Relaxed structures from a DFT study of the aqueous cleavage of the Si-O bond of SiF3-OSiH3 (a cluster model of SiO2) by HF2⁻; 3 further explicit waters

They can include metastable forms and fragments. Learned potentials proposed many of the starting structures.

The reactants' complex (5 F, 10 H, 4 O and 2 Si atoms, charge -1, singlet), relaxed in B3LYP-D4 in a continuum of water:
21
pbc="F F F"
F 2.852 1.573 1.596
Si 1.759 1.042 0.563
F 2.598 0.215 -0.499
F 0.871 0.048 1.42
O 0.998 2.298 -0.017
Si -0.037 3.029 -1.096
F -1.986 -1.807 2.387
F -0.534 -3.383 1.594
O -0.19 -0.173 -1.172
O 0.629 -2.715 -0.675
O -2.432 0.113 0.496
H -1.431 2.739 -0.706
H 0.235 4.479 -1.006
H 0.249 2.535 -2.459
H 0.224 -2.979 0.192
H -1.275 -2.579 2.003
H -0.267 -0.075 -2.133
H 0.098 -1.113 -1.033
H 1.584 -2.704 -0.513
H -1.669 0.034 -0.118
H -2.275 -0.578 1.175

The products' complex (5 F, 10 H, 4 O and 2 Si atoms, charge -1, singlet), relaxed in B3LYP-D4 in a continuum of water:
21
pbc="F F F"
F 0.736 0.6 3.408
Si 0.047 0.979 1.922
F -0.216 -0.66 1.563
F 1.564 0.866 1.119
O 1.815 -0.973 -0.778
Si 0.914 -2.366 -0.81
F 0.319 2.628 2.144
F -1.507 1.107 2.559
O -2.77 -0.122 -0.452
O 0.723 1.307 -1.98
O -0.719 1.406 0.252
H -0.525 -2.092 -1.043
H 1.44 -3.141 -1.959
H 1.076 -3.153 0.435
H 1.743 -0.391 0.016
H -2.407 -0.976 -0.739
H -3.236 0.221 -1.232
H 1.232 0.492 -1.779
H 1.39 2.002 -2.089
H -1.502 0.836 -0.006
H -0.118 1.429 -0.55

An intermediate (5 F, 10 H, 4 O and 2 Si atoms, charge -1, singlet), relaxed in B3LYP-D4 in a continuum of water:
21
pbc="F F F"
F -0.786 -1.537 1.643
Si -1.024 0.079 1.642
F -0.192 0.189 3.115
F -2.358 0.686 2.361
O 0.051 1.095 0.89
Si 1.408 1.884 1.442
F -1.912 -0.085 0.199
F 2.258 -1.645 -0.434
O -1.776 -2.294 -1.437
O 0.637 -1.246 -2.196
O -0.172 1.337 -1.901
H 1.059 2.843 2.515
H 2.424 0.923 1.927
H 1.943 2.622 0.275
H -0.18 1.313 -0.919
H -1.916 -1.581 -0.781
H -1.713 -3.107 -0.912
H -0.203 -1.721 -1.971
H 1.572 -1.475 -1.162
H 0.492 2.005 -2.13
H 0.387 -0.286 -2.167

An intermediate (5 F, 10 H, 4 O and 2 Si atoms, charge -1, singlet), relaxed in B3LYP-D4 in a continuum of water:
21
pbc="F F F"
F 1.362 -0.352 1.216
Si 0.016 0.615 1.673
F 1.019 1.984 1.751
F -1.342 1.553 2.103
O -0.329 0.936 -0.06
Si -1.335 2.101 -0.654
F 0.324 0.274 3.308
F -0.987 -0.796 1.594
O -0.919 -2.674 -0.304
O 2.742 -1.141 -0.941
O 0.278 -0.869 -1.69
H -1.015 3.449 -0.124
H -1.128 2.115 -2.126
H -2.767 1.806 -0.4
H 0.041 -0.081 -1.028
H -0.197 -1.67 -1.269
H -1.027 -2.053 0.456
H 3.362 -0.481 -1.289
H 2.447 -0.794 -0.07
H 1.274 -1.02 -1.558
H -1.818 -2.899 -0.588

An intermediate (5 F, 10 H, 4 O and 2 Si atoms, charge -1, singlet), relaxed in B3LYP-D4 in a continuum of water:
21
pbc="F F F"
F 1.1 -0.518 1.255
Si -0.111 0.601 1.668
F 1.03 1.842 1.657
F -1.355 1.724 1.898
O -0.373 0.897 -0.185
Si -1.28 2.153 -0.855
F 0.083 0.334 3.311
F -1.266 -0.655 1.556
O -1.157 -2.696 -0.256
O 2.818 -1.056 -0.79
O 0.253 -0.931 -1.783
H -0.798 3.446 -0.334
H -1.027 2.059 -2.311
H -2.721 1.969 -0.589
H -0.086 0.129 -0.851
H -0.651 -3.434 0.117
H -1.208 -2.033 0.466
H 3.37 -0.301 -1.046
H 2.362 -0.773 0.03
H 1.216 -1.06 -1.61
H -0.199 -1.696 -1.346

An intermediate (5 F, 10 H, 4 O and 2 Si atoms, charge -1, singlet), relaxed in B3LYP-D4 in a continuum of water:
21
pbc="F F F"
F -2.207 -0.67 1.181
Si -1.741 -0.231 -0.373
F -3.035 0.763 -0.487
F -1.174 0.352 -1.86
O -1.896 -1.774 -0.931
Si -1.66 -2.544 -2.372
F 3.504 1.829 0.819
F 2.781 1.202 2.892
O 1.631 1.386 -0.951
O 0.398 0.147 2.722
O -0.272 0.337 0.309
H -0.24 -2.458 -2.793
H -2.524 -1.968 -3.43
H -2.024 -3.965 -2.164
H 3.152 1.519 1.858
H 1.38 2.24 -1.335
H 2.356 1.585 -0.298
H 1.298 0.561 2.827
H -0.195 0.648 3.304
H -0.029 0.256 1.325
H 0.497 0.784 -0.244

An intermediate (5 F, 10 H, 4 O and 2 Si atoms, charge -1, singlet), relaxed in B3LYP-D4 in a continuum of water:
21
pbc="F F F"
F 2.283 1.613 1.289
Si 0.72 1.003 1.14
F 1.177 -0.529 1.71
F 0.33 1.482 2.714
O 1.046 0.434 -0.532
Si 1.861 -0.942 -0.961
F 0.112 2.438 0.511
F 0.022 1.585 -2.384
O -2.386 1.245 -1.102
O -1.035 0.326 0.992
O -1.46 -2.295 1.048
H 3.196 -1.018 -0.323
H 1.093 -2.172 -0.646
H 2.037 -0.871 -2.433
H 0.475 1.13 -1.58
H -1.645 1.41 -1.724
H -2.928 0.563 -1.529
H -1.569 0.657 0.209
H -1.146 -0.667 1.029
H -0.723 -2.753 0.613
H -1.459 -2.638 1.956

An intermediate (5 F, 10 H, 4 O and 2 Si atoms, charge -1, singlet), relaxed in B3LYP-D4 in a continuum of water:
21
pbc="F F F"
F 1.049 -0.205 2.402
Si 0.979 0.578 0.888
F 2.327 1.419 1.302
F 0.951 1.393 -0.596
O 1.169 -0.883 0.087
Si 1.463 -2.415 0.659
F -1.815 0.484 -2.61
F -1.893 0.775 3.276
O -2.111 2.3 -0.563
O 0.236 -0.793 -2.494
O -0.542 1.149 1.279
H 2.728 -2.459 1.428
H 0.343 -2.907 1.493
H 1.589 -3.273 -0.543
H 0.079 -1.725 -2.716
H -0.956 -0.064 -2.548
H -1.805 3.166 -0.877
H -2.024 1.706 -1.338
H 0.607 -0.793 -1.575
H -1.056 1.635 0.578
H -1.32 0.913 2.469

An intermediate (5 F, 10 H, 4 O and 2 Si atoms, charge -1, singlet), relaxed in B3LYP-D4 in a continuum of water:
21
pbc="F F F"
F -1.045 2.414 -2.06
Si -0.445 0.97 -1.45
F 0.75 0.854 -2.632
F -1.495 0.042 -2.405
O 0.104 -0.655 -0.715
Si -0.608 -2.163 -0.997
F -1.232 0.671 2.13
F 0.636 1.732 -0.41
O 2.175 -0.731 0.684
O -1.709 0.991 -0.144
O 1.254 0.386 2.921
H -2.036 -2.119 -0.63
H -0.42 -2.575 -2.403
H 0.125 -3.084 -0.1
H 0.312 0.539 2.646
H 1.917 -0.285 1.543
H 0.992 -0.646 -0.143
H -1.448 0.837 0.989
H -2.322 1.738 -0.224
H 1.616 1.269 3.095
H 2.879 -0.184 0.303
